Relaxed structures: Fm-3m Cu(110) on I-42d CuBSe2(110)

4 cells of Cu(110) on 1 of CuBSe2(110), with [1-11] along [1-11]; the film is strained by +4.5% and −4.5% in the plane and −0.5% along its normal. The learned potential PET-MAD placed the film on the substrate, for up to three pairs of terminations. DFT then relaxed up to 6 Å on each side of the interface, with the rest of the substrate held and the rest of the film rigid, and the same atoms of each slab alone.

The strained slab of Fm-3m Cu(110) alone (Cu40), relaxed in r2SCAN+rVV10:
40
Lattice="6.0952 0 0 -1.5329 5.8993 0 0 0 24" pbc="T T F"
Cu 0.43 0.761 6.466
Cu 4.618 2.236 6.466
Cu 2.711 3.71 6.466
Cu 0.804 5.185 6.467
Cu 4.431 0.023 7.565
Cu 2.524 1.498 7.566
Cu 0.617 2.973 7.566
Cu 4.805 4.448 7.566
Cu 0.431 0.76 8.887
Cu 4.619 2.235 8.887
Cu 2.712 3.71 8.887
Cu 0.805 5.185 8.888
Cu 4.432 0.023 10.107
Cu 2.525 1.498 10.108
Cu 0.618 2.973 10.107
Cu 4.806 4.447 10.108
Cu 0.431 0.76 11.364
Cu 4.619 2.235 11.364
Cu 2.712 3.71 11.364
Cu 0.805 5.185 11.364
Cu 4.432 0.024 12.618
Cu 2.525 1.498 12.618
Cu 0.618 2.973 12.618
Cu 4.806 4.448 12.618
Cu 0.431 0.76 13.847
Cu 4.62 2.235 13.847
Cu 2.713 3.71 13.847
Cu 0.806 5.185 13.847
Cu 4.435 0.021 15.065
Cu 2.528 1.496 15.065
Cu 0.621 2.971 15.065
Cu 4.809 4.446 15.065
Cu 0.433 0.755 16.366
Cu 4.621 2.23 16.366
Cu 2.714 3.704 16.366
Cu 0.807 5.179 16.366
Cu 4.433 0.016 17.471
Cu 2.526 1.491 17.471
Cu 0.619 2.966 17.471
Cu 4.807 4.441 17.471
